Relaxed structures: Pm-3m YbPd(111) on Fm-3m Pt(111)

1 cell of YbPd(111) on 3 of Pt(111), with [1-10] along [1-21]; the film is strained by +0.5% and +0.5% in the plane and −0.3% along its normal. The learned potential PET-MAD placed the film on the substrate, for up to three pairs of terminations. DFT then relaxed up to 6 Å on each side of the interface, with the rest of the substrate held and the rest of the film rigid, and the same atoms of each slab alone.

The interface (6 Pd, 18 Pt and 6 Yb atoms), relaxed in r2SCAN+rVV10:
30
Lattice="0 4.8199 0 -4.1741 -2.4099 0 0 0 38.4" pbc="T T F"
Pt -2.781 -1.602 6.987
Pt -4.172 0.808 6.987
Pt -1.389 0.808 6.987
Pt -4.173 -0.803 9.278
Pt -1.391 -0.803 9.278
Pt -2.782 1.607 9.278
Pt -2.783 0 11.53
Pt 0 0 11.53
Pt -1.391 2.41 11.53
Pt -4.16 0.796 13.761
Pt -1.377 0.796 13.774
Pt -2.771 3.207 13.772
Pt -4.154 -0.803 16.029
Pt -2.768 1.591 16.026
Pt -1.363 4.006 16.029
Pt -2.755 0.016 18.343
Pt -0.004 -0.002 18.343
Pt -1.366 2.389 18.337
Pd -2.766 3.211 20.502
Yb -4.161 0.796 20.783
Pd -1.386 0.785 22.089
Yb -2.778 3.193 23.162
Pd -4.172 0.779 24.019
Yb -1.389 0.778 25.089
Pd -2.779 3.191 26.096
Yb -4.17 0.78 27.064
Pd -1.388 0.78 28.194
Yb -2.78 3.19 29.123
Pd -4.173 0.781 30.055
Yb -1.389 0.782 31.286

The strained slab of Pm-3m YbPd(111) alone (6 Pd and 6 Yb atoms), relaxed in r2SCAN+rVV10:
12
Lattice="0 4.8199 0 -4.1741 -2.4099 0 0 0 24" pbc="T T F"
Pd -2.787 3.185 6.615
Yb -0.003 3.187 7.031
Pd -1.396 0.772 8.159
Yb -2.784 3.189 9.291
Pd -0.001 3.188 10.174
Yb -1.393 0.778 11.23
Pd -2.781 3.194 12.247
Yb -4.171 0.783 13.215
Pd -1.39 0.783 14.345
Yb -2.781 3.193 15.274
Pd 0 3.193 16.206
Yb -1.391 0.785 17.438

The interface (6 Pd, 18 Pt and 6 Yb atoms), relaxed in r2SCAN+rVV10:
30
Lattice="0 4.8199 0 -4.1741 -2.4099 0 0 0 38.4" pbc="T T F"
Pt -2.781 -1.602 7.219
Pt -4.172 0.808 7.219
Pt -1.389 0.808 7.219
Pt -4.173 -0.803 9.51
Pt -1.391 -0.803 9.51
Pt -2.782 1.607 9.51
Pt -2.783 0 11.762
Pt 0 0 11.762
Pt -1.391 2.41 11.762
Pt -4.169 0.798 13.996
Pt -1.378 0.785 14.005
Pt -2.762 3.211 14.005
Pt -4.162 -0.807 16.248
Pt -2.776 1.596 16.238
Pt -1.381 4.009 16.316
Pt -4.094 -2.355 18.585
Pt -2.863 0.041 18.597
Pt -1.397 2.308 18.579
Yb -1.376 4.001 20.702
Pd -2.769 1.591 21.036
Yb -4.16 -0.816 22.372
Pd -1.379 4.004 23.582
Yb -2.768 1.597 24.36
Pd -4.156 -0.807 25.368
Yb -1.368 4.019 26.453
Pd -2.759 1.608 27.479
Yb -4.151 -0.802 28.393
Pd -1.369 4.018 29.579
Yb -2.758 1.606 30.742
Pd -4.148 -0.807 31.063

The strained slab of Pm-3m YbPd(111) alone (6 Pd and 6 Yb atoms), relaxed in r2SCAN+rVV10:
12
Lattice="0 4.8199 0 -4.1741 -2.4099 0 0 0 24" pbc="T T F"
Yb -1.392 3.998 6.74
Pd -2.785 1.585 7.875
Yb -0.003 1.584 8.823
Pd -1.394 3.994 9.747
Yb -2.784 1.585 10.825
Pd -4.173 -0.82 11.777
Yb -1.387 4.003 12.82
Pd -2.778 1.592 13.846
Yb -4.171 -0.818 14.76
Pd -1.388 4.002 15.946
Yb -2.777 1.59 17.109
Pd -4.168 -0.822 17.43
